Relaxed structures: Fm-3m HfB12(100) on Pnma IrGe(001)

3 cells of HfB12(100) on 4 of IrGe(001), with [001] along [010]; the film is strained by +0.7% and −3.6% in the plane and +1.0% along its normal. The learned potential PET-MAD placed the film on the substrate, for up to three pairs of terminations. DFT then relaxed up to 6 Å on each side of the interface, with the rest of the substrate held and the rest of the film rigid, and the same atoms of each slab alone.

The interface (108 B, 32 Ge, 9 Hf and 32 Ir atoms), relaxed in r2SCAN+rVV10:
181
Lattice="-7.1016 0 0 -3.5508 -11.1195 0 0 0 35.84" pbc="T T F"
Ge -9.763 -9.455 6.543
Ge -6.212 -9.455 6.543
Ge -6.212 -3.895 6.543
Ge -2.662 -3.895 6.543
Ir -7.991 -11.098 7.248
Ir -4.441 -11.098 7.248
Ir -7.991 -5.538 7.248
Ir -4.441 -5.538 7.248
Ir -7.989 -8.296 7.685
Ir -4.438 -8.296 7.685
Ir -4.438 -2.736 7.685
Ir -0.887 -2.736 7.685
Ge -6.214 -6.641 8.509
Ge -2.663 -6.641 8.509
Ge -6.214 -1.081 8.509
Ge -2.663 -1.081 8.509
Ge -7.99 -10.025 9.482
Ge -4.439 -10.025 9.482
Ge -7.99 -4.465 9.482
Ge -4.439 -4.465 9.482
Ir -6.216 -8.337 10.294
Ir -2.665 -8.337 10.294
Ir -6.216 -2.777 10.294
Ir -2.665 -2.777 10.294
Ir -9.765 -11.114 10.812
Ir -6.215 -11.114 10.812
Ir -6.215 -5.554 10.812
Ir -2.664 -5.554 10.812
Ge -7.989 -7.277 11.644
Ge -4.439 -7.277 11.644
Ge -4.439 -1.717 11.644
Ge -0.888 -1.717 11.644
Ge -9.765 -9.402 12.616
Ge -6.214 -9.402 12.616
Ge -6.214 -3.842 12.616
Ge -2.663 -3.842 12.616
Ir -8.02 -11.114 13.447
Ir -4.433 -11.108 13.404
Ir -7.979 -5.552 13.463
Ir -4.449 -5.532 13.473
Ir -4.425 -8.307 13.931
Ir -8.013 -8.373 14.008
Ir -4.371 -2.75 13.965
Ir -0.942 -2.767 13.991
Ge -6.222 -6.735 14.675
Ge -2.646 -6.73 14.709
Ge -6.231 -1.139 14.737
Ge -2.668 -1.028 14.817
Ge -4.54 -9.977 15.661
Ge -4.41 -4.476 15.731
Ge -8.094 -10.116 15.823
Ge -7.921 -4.429 15.78
Ir -6.072 -2.875 16.545
Ir -6.125 -8.331 16.574
Ir -2.555 -5.705 16.967
Ir -6.563 -0.062 17.005
Ir -2.595 -0.009 17.243
Ge -8.216 -7.592 17.283
Ir -3.141 -3.066 17.416
Ge -1.054 -1.965 17.386
Ge -4.682 -6.654 17.451
Ge -4.587 -1.232 17.708
Ir -3.205 -8.641 17.932
Ir -6.771 -5.442 17.86
B -4.317 -2.999 19.318
B -1.756 -2.952 19.278
B -1.738 -0.062 19.338
B -7.828 -11.073 19.357
B -4.021 -10.047 19.432
B -9.08 -9.859 19.411
B -7.629 -4.166 19.423
B -5.604 -4.178 19.399
B -8.977 -7.755 19.521
B -7.78 -6.426 19.515
B -5.449 -6.31 19.526
B -4.216 -7.611 19.567
Hf -6.507 -8.887 19.721
Hf -3.02 -5.175 19.777
Hf -6.608 -1.47 19.756
B -3.033 -2.831 20.526
B -4.249 -1.475 20.482
B -1.824 -1.486 20.484
B -3.022 -0.132 20.557
B -10.106 -10.147 20.79
B -4.24 -8.863 20.786
B -8.941 -8.85 20.839
B -3.031 -7.525 20.804
B -6.598 -6.537 20.804
B -7.825 -5.251 20.808
B -5.394 -5.207 20.83
B -6.607 -3.954 20.784
B -6.578 -10.184 21.908
B -3.028 -3.88 21.917
B -6.591 -2.726 21.924
B -5.319 -1.485 21.867
B -0.757 -1.481 21.88
B -6.583 -0.241 21.936
B -7.794 -8.912 22.017
B -5.351 -8.919 22.012
B -6.572 -7.671 21.994
B -3.032 -6.425 22.024
B -4.243 -5.163 22.018
B -1.823 -5.17 22.03
B -7.75 -10.192 23.23
B -5.41 -10.191 23.232
Hf -6.584 -5.25 23.229
B -4.206 -3.886 23.229
B -1.857 -3.887 23.233
B -7.796 -2.688 23.208
B -5.368 -2.689 23.205
B -5.358 -0.28 23.204
B -0.7 -0.271 23.21
Hf -3.037 -8.855 23.266
B -5.373 -7.652 23.251
B -7.779 -7.647 23.253
B -8.92 -6.434 23.262
B -4.243 -6.429 23.259
Hf -3.025 -1.48 23.341
B -6.581 -10.157 24.521
B -7.789 -8.893 24.503
B -5.371 -8.893 24.5
B -6.581 -7.628 24.517
B -3.03 -6.451 24.521
B -4.238 -5.186 24.503
B -1.82 -5.186 24.5
B -3.03 -3.921 24.517
B -6.581 -2.744 24.521
B -5.371 -1.479 24.5
B -0.687 -1.48 24.503
B -6.581 -0.215 24.517
B -10.13 -10.179 25.715
B -8.947 -8.894 25.719
B -4.211 -8.893 25.715
B -3.028 -7.607 25.718
B -6.58 -6.473 25.715
B -7.762 -5.186 25.715
B -5.396 -5.187 25.719
B -6.579 -3.901 25.718
B -3.029 -2.766 25.715
B -4.211 -1.48 25.715
B -1.845 -1.481 25.719
B -3.028 -0.194 25.718
Hf -6.58 -8.895 26.747
Hf -3.03 -5.188 26.747
Hf -6.58 -1.482 26.747
B -8.96 -10.164 26.998
B -4.2 -10.161 26.997
B -8.958 -7.624 27
B -4.201 -7.626 27
B -7.751 -6.454 26.997
B -5.41 -6.458 26.998
B -7.752 -3.92 27
B -5.408 -3.917 27
B -1.859 -2.751 26.998
B -4.2 -2.748 26.997
B -4.201 -0.213 27
B -1.857 -0.211 27
B -8.716 -8.893 28.186
B -4.445 -8.893 28.194
B -7.996 -5.186 28.194
B -5.165 -5.186 28.186
B -4.445 -1.479 28.194
B -1.614 -1.48 28.186
B -10.13 -9.822 28.413
B -3.028 -7.962 28.416
B -6.58 -6.116 28.413
B -6.579 -4.256 28.416
B -3.029 -2.409 28.413
B -3.028 -0.549 28.416
B -7.39 -8.898 29.19
B -5.775 -8.896 29.192
B -3.839 -5.192 29.19
B -2.224 -5.189 29.192
B -7.39 -1.485 29.19
B -5.774 -1.483 29.192
B -6.581 -10.307 29.27
B -6.582 -7.481 29.255
B -3.031 -6.601 29.27
B -3.031 -3.774 29.255
B -6.581 -2.894 29.27
B -6.582 -0.068 29.255

The strained slab of Fm-3m HfB12(100) alone (108 B and 9 Hf atoms), relaxed in r2SCAN+rVV10:
117
Lattice="-7.1016 0 0 -3.5508 -11.1195 0 0 0 23.04" pbc="T T F"
B -9.293 -10.116 6.559
B -3.921 -10.117 6.552
B -7.562 -4.168 6.633
B -5.657 -4.168 6.632
B -7.567 -6.197 6.651
B -5.648 -6.197 6.653
B -4.474 -0.015 6.78
B -1.638 -0.012 6.774
B -8.72 -7.395 6.889
B -4.496 -7.4 6.89
B -4.515 -2.963 6.854
B -1.604 -2.962 6.85
Hf -6.609 -8.852 7.032
Hf -3.061 -5.124 7.077
Hf -6.608 -1.39 7.078
B -3.058 -2.83 7.728
B -4.262 -1.471 7.743
B -1.85 -1.472 7.739
B -3.055 -0.075 7.677
B -8.941 -8.81 7.821
B -4.278 -8.812 7.821
B -3.057 -7.444 7.786
B -7.834 -5.169 8.044
B -5.385 -5.167 8.046
B -6.607 -3.89 8.047
B -10.164 -10.048 8.052
B -6.609 -6.442 8.074
B -6.607 -10.156 9.073
B -3.058 -3.845 9.145
B -5.327 -1.435 9.147
B -0.788 -1.436 9.145
B -7.856 -8.896 9.152
B -5.361 -8.895 9.151
B -6.608 -7.646 9.197
B -3.058 -6.439 9.154
B -1.88 -5.151 9.214
B -4.235 -5.149 9.214
B -6.609 -2.666 9.165
B -6.61 -0.18 9.192
Hf -6.609 -5.168 10.281
B -7.762 -10.155 10.419
B -5.454 -10.156 10.418
B -7.839 -7.659 10.44
B -5.377 -7.66 10.439
B -8.986 -6.448 10.444
B -4.23 -6.447 10.442
B -4.238 -3.879 10.445
B -1.878 -3.877 10.441
B -7.82 -2.681 10.434
B -5.398 -2.685 10.436
B -5.372 -0.234 10.448
B -0.744 -0.234 10.448
Hf -3.053 -8.895 10.62
Hf -3.058 -1.481 10.694
B -6.608 -10.143 11.74
B -7.816 -8.879 11.722
B -5.398 -8.878 11.719
B -6.608 -7.613 11.736
B -3.057 -6.436 11.74
B -4.265 -5.172 11.722
B -1.847 -5.172 11.719
B -3.058 -3.907 11.736
B -6.608 -2.73 11.74
B -5.398 -1.465 11.719
B -0.714 -1.466 11.722
B -6.608 -0.201 11.736
B -10.158 -10.165 12.933
B -8.974 -8.879 12.938
B -4.238 -8.878 12.934
B -3.056 -7.593 12.936
B -6.607 -6.458 12.933
B -7.789 -5.172 12.934
B -5.423 -5.173 12.938
B -6.606 -3.886 12.936
B -3.056 -2.752 12.933
B -4.238 -1.465 12.934
B -1.873 -1.466 12.938
B -3.056 -0.18 12.936
Hf -6.608 -8.88 13.966
Hf -3.057 -5.174 13.966
Hf -6.608 -1.467 13.966
B -8.988 -10.15 14.216
B -4.227 -10.146 14.216
B -8.986 -7.609 14.219
B -4.228 -7.612 14.218
B -7.778 -6.44 14.216
B -5.437 -6.443 14.216
B -7.779 -3.905 14.218
B -5.435 -3.903 14.219
B -4.227 -2.733 14.216
B -1.886 -2.737 14.216
B -4.228 -0.199 14.218
B -1.884 -0.196 14.219
B -8.743 -8.878 15.405
B -4.472 -8.878 15.412
B -8.023 -5.172 15.412
B -5.192 -5.172 15.405
B -4.472 -1.465 15.412
B -1.641 -1.465 15.405
B -10.158 -9.808 15.631
B -3.055 -7.948 15.635
B -6.607 -6.101 15.631
B -6.606 -4.241 15.635
B -3.056 -2.395 15.631
B -3.055 -0.535 15.635
B -7.417 -8.884 16.409
B -5.802 -8.881 16.41
B -3.867 -5.178 16.409
B -2.251 -5.175 16.41
B -7.417 -1.471 16.409
B -5.802 -1.468 16.41
B -6.609 -10.293 16.489
B -6.609 -7.466 16.473
B -3.058 -6.586 16.489
B -3.058 -3.76 16.473
B -6.609 -2.88 16.489
B -6.609 -0.053 16.473

The interface (108 B, 32 Ge, 9 Hf and 32 Ir atoms), relaxed in r2SCAN+rVV10:
181
Lattice="-7.1016 0 0 -3.5508 -11.1195 0 0 0 35.84" pbc="T T F"
Ge -9.763 -9.455 6.604
Ge -6.212 -9.455 6.604
Ge -6.212 -3.895 6.604
Ge -2.662 -3.895 6.604
Ir -7.991 -11.098 7.31
Ir -4.441 -11.098 7.31
Ir -7.991 -5.538 7.31
Ir -4.441 -5.538 7.31
Ir -7.989 -8.296 7.746
Ir -4.438 -8.296 7.746
Ir -4.438 -2.736 7.746
Ir -0.887 -2.736 7.746
Ge -6.214 -6.641 8.571
Ge -2.663 -6.641 8.571
Ge -6.214 -1.081 8.571
Ge -2.663 -1.081 8.571
Ge -7.99 -10.025 9.544
Ge -4.439 -10.025 9.544
Ge -7.99 -4.465 9.544
Ge -4.439 -4.465 9.544
Ir -6.216 -8.337 10.355
Ir -2.665 -8.337 10.355
Ir -6.216 -2.777 10.355
Ir -2.665 -2.777 10.355
Ir -9.765 -11.114 10.873
Ir -6.215 -11.114 10.873
Ir -6.215 -5.554 10.873
Ir -2.664 -5.554 10.873
Ge -7.989 -7.277 11.705
Ge -4.439 -7.277 11.705
Ge -4.439 -1.717 11.705
Ge -0.888 -1.717 11.705
Ge -9.765 -9.402 12.678
Ge -6.214 -9.402 12.678
Ge -6.214 -3.842 12.678
Ge -2.663 -3.842 12.678
Ir -4.478 -11.115 13.52
Ir -8.005 -5.561 13.533
Ir -4.433 -5.546 13.468
Ir -4.413 -0.013 13.484
Ir -4.431 -8.359 14.038
Ir -7.986 -8.334 14.002
Ir -4.407 -2.768 14.013
Ir -0.912 -2.808 14.012
Ge -6.186 -6.658 14.774
Ge -2.698 -6.645 14.816
Ge -6.237 -1.079 14.764
Ge -2.646 -1.127 14.862
Ge -8.056 -10.053 15.712
Ge -4.456 -4.356 15.793
Ge -4.396 -10.036 15.87
Ge -7.914 -4.613 15.867
Ir -6.379 -2.726 16.518
Ir -6.309 -8.39 16.57
Ir -9.63 -8.341 16.641
Ir -2.382 -2.914 16.735
Ir -2.787 -0.013 17.098
Ir -2.87 -5.588 17.156
Ir -5.969 -5.524 17.282
Ir -9.618 -11.024 17.388
Ge -7.971 -7.021 17.669
Ge -4.471 -1.877 17.688
Ge -4.434 -7.564 17.831
Ge -0.839 -1.365 17.811
B -2.8 -4.1 18.782
B -6.275 -7.938 18.941
B -2.75 -8.511 18.981
B -2.739 -1.104 19.006
B -6.176 -4.711 19.066
B -8.992 -9.946 19.321
B -1.863 -2.624 19.25
B -3.548 -9.972 19.367
B -7.049 -6.355 19.384
B -5.402 -6.413 19.372
B -3.559 -2.628 19.425
B -6.236 -0.349 19.396
B -2.731 -5.38 20.032
B -6.283 -9.106 20.145
B -6.295 -10.97 20.154
B -2.704 -7.265 20.154
B -6.246 -3.567 20.248
B -7.696 -10.018 20.397
B -4.871 -10.049 20.393
B -8.401 -6.279 20.417
B -7.686 -2.66 20.407
B -6.261 -1.656 20.364
B -4.118 -6.31 20.453
B -4.827 -2.625 20.545
B -7.443 -8.761 21.595
B -5.089 -8.773 21.586
B -8.654 -7.58 21.592
B -3.86 -7.607 21.596
B -8.679 -5.029 21.601
B -3.864 -5.043 21.613
B -7.451 -3.888 21.64
B -3.857 -0.17 21.626
B -1.611 -0.202 21.617
B -5.106 -3.917 21.668
B -7.538 -1.41 21.653
B -5.043 -1.348 21.701
Hf -9.822 -10.123 21.891
Hf -6.271 -6.285 21.929
Hf -2.738 -2.613 21.946
B -7.456 -10.019 22.915
B -5.085 -10.03 22.904
B -6.267 -8.725 22.869
B -2.715 -7.627 22.89
B -8.646 -6.326 22.906
B -3.894 -6.336 22.905
B -2.72 -5.031 22.891
B -6.281 -3.911 22.926
B -7.458 -2.63 22.943
B -5.093 -2.626 22.93
B -6.288 -1.326 22.891
B -2.727 -0.176 22.932
B -8.62 -10.035 24.126
B -3.929 -10.034 24.123
B -9.827 -8.766 24.113
B -6.276 -7.595 24.109
B -7.48 -6.327 24.123
B -5.07 -6.328 24.126
B -6.276 -5.059 24.113
B -2.725 -3.888 24.109
B -3.929 -2.62 24.123
B -1.519 -2.622 24.126
B -2.725 -1.353 24.113
B -6.276 -0.182 24.109
Hf -6.276 -10.054 25.344
Hf -2.726 -6.348 25.344
Hf -6.276 -2.641 25.344
B -8.578 -8.796 25.369
B -3.974 -8.798 25.37
B -7.45 -7.575 25.399
B -5.1 -7.575 25.397
B -7.524 -5.091 25.37
B -5.028 -5.089 25.369
B -3.9 -3.869 25.399
B -1.549 -3.869 25.397
B -3.974 -1.385 25.37
B -1.477 -1.383 25.369
B -5.1 -0.162 25.397
B -0.349 -0.162 25.399
B -8.579 -10.005 26.646
B -9.825 -8.743 26.579
B -5.028 -6.298 26.646
B -6.275 -5.036 26.579
B -1.477 -2.592 26.646
B -2.724 -1.33 26.579
B -3.97 -10.005 26.652
B -6.275 -7.549 26.71
B -7.521 -6.298 26.652
B -2.724 -3.842 26.71
B -3.97 -2.592 26.652
B -6.275 -0.136 26.71
B -2.725 -7.548 27.753
B -6.276 -3.841 27.753
B -2.725 -0.135 27.753
B -7.477 -9.986 27.96
B -5.063 -9.99 27.97
B -8.614 -6.283 27.97
B -3.926 -6.279 27.96
B -7.477 -2.572 27.96
B -5.063 -2.577 27.97
B -6.277 -8.6 28.059
B -2.726 -4.893 28.059
B -6.277 -1.187 28.059
Hf -9.815 -9.938 28.699
Hf -6.264 -6.231 28.699
Hf -2.714 -2.525 28.699
B -7.685 -8.658 29.025
B -4.857 -8.631 29
B -4.134 -4.952 29.025
B -8.408 -4.925 29
B -4.857 -1.218 29
B -0.583 -1.245 29.025
B -8.944 -7.589 29.245
B -5.394 -3.883 29.245
B -1.843 -0.176 29.245
B -3.599 -7.571 29.252
B -7.15 -3.865 29.252
B -3.599 -0.158 29.252

The strained slab of Fm-3m HfB12(100) alone (108 B and 9 Hf atoms), relaxed in r2SCAN+rVV10:
117
Lattice="-7.1016 0 0 -3.5508 -11.1195 0 0 0 23.04" pbc="T T F"
B -8.976 -10.025 6.581
B -3.508 -10.027 6.585
B -9.792 -8.633 6.602
B -6.242 -7.711 6.607
B -7.059 -6.32 6.585
B -5.425 -6.319 6.581
B -6.241 -4.927 6.602
B -2.691 -4.005 6.607
B -3.508 -2.614 6.585
B -1.874 -2.612 6.581
B -2.69 -1.22 6.602
B -6.242 -0.298 6.607
B -6.243 -10.962 7.428
B -6.241 -9.089 7.432
B -2.692 -7.256 7.428
B -2.69 -5.382 7.432
B -6.243 -3.549 7.428
B -6.241 -1.676 7.432
B -7.653 -10.025 7.612
B -4.831 -10.027 7.616
B -8.382 -6.321 7.616
B -4.102 -6.319 7.612
B -7.653 -2.612 7.612
B -4.831 -2.614 7.616
B -7.432 -8.777 8.838
B -5.055 -8.772 8.836
B -8.62 -7.578 8.837
B -3.867 -7.577 8.836
B -8.606 -5.066 8.836
B -3.881 -5.07 8.838
B -7.418 -3.87 8.836
B -5.069 -3.871 8.837
B -7.431 -1.364 8.838
B -5.055 -1.359 8.836
B -3.867 -0.164 8.836
B -1.518 -0.165 8.837
Hf -9.794 -10.032 9.16
Hf -6.243 -6.326 9.16
Hf -2.692 -2.619 9.16
B -5.069 -10.026 10.149
B -6.243 -8.726 10.105
B -2.693 -7.612 10.121
B -8.62 -6.32 10.149
B -2.692 -5.02 10.105
B -6.244 -3.906 10.12
B -5.069 -2.613 10.149
B -6.243 -1.313 10.105
B -2.693 -0.199 10.121
B -7.416 -10.028 10.152
B -3.865 -6.322 10.152
B -7.416 -2.615 10.152
B -8.589 -10.025 11.341
B -3.898 -10.024 11.339
B -9.795 -8.756 11.328
B -6.245 -7.585 11.324
B -7.449 -6.318 11.339
B -5.038 -6.319 11.341
B -6.244 -5.05 11.328
B -2.694 -3.879 11.324
B -3.898 -2.611 11.339
B -1.487 -2.612 11.341
B -2.694 -1.343 11.328
B -6.245 -0.172 11.324
Hf -6.245 -10.045 12.559
B -8.547 -8.786 12.585
B -3.942 -8.788 12.586
B -7.419 -7.566 12.614
B -5.069 -7.566 12.612
Hf -2.694 -6.338 12.559
B -7.493 -5.082 12.586
B -4.996 -5.08 12.585
B -3.868 -3.86 12.614
B -1.518 -3.86 12.612
Hf -6.245 -2.632 12.559
B -3.942 -1.375 12.586
B -1.445 -1.373 12.585
B -5.069 -0.153 12.612
B -0.317 -0.153 12.614
B -9.794 -8.733 13.794
B -6.243 -5.027 13.794
B -2.692 -1.32 13.794
B -8.547 -9.996 13.861
B -3.939 -9.995 13.867
B -6.243 -7.539 13.925
B -7.49 -6.289 13.867
B -4.996 -6.289 13.861
B -2.692 -3.833 13.925
B -3.939 -2.582 13.867
B -1.445 -2.583 13.861
B -6.243 -0.126 13.925
B -2.693 -7.538 14.968
B -6.244 -3.832 14.968
B -2.693 -0.126 14.968
B -7.445 -9.976 15.175
B -5.032 -9.98 15.185
B -8.582 -6.274 15.185
B -3.895 -6.27 15.175
B -7.445 -2.563 15.175
B -5.032 -2.567 15.185
B -6.245 -8.59 15.274
B -2.694 -4.884 15.274
B -6.245 -1.177 15.274
Hf -9.784 -9.928 15.914
Hf -6.233 -6.222 15.914
Hf -2.682 -2.515 15.914
B -7.653 -8.649 16.24
B -4.825 -8.622 16.215
B -8.376 -4.915 16.215
B -4.103 -4.942 16.24
B -4.825 -1.209 16.215
B -0.552 -1.236 16.24
B -8.913 -7.58 16.461
B -3.568 -7.562 16.467
B -7.119 -3.855 16.467
B -5.362 -3.873 16.461
B -1.811 -0.167 16.461
B -3.568 -0.149 16.467
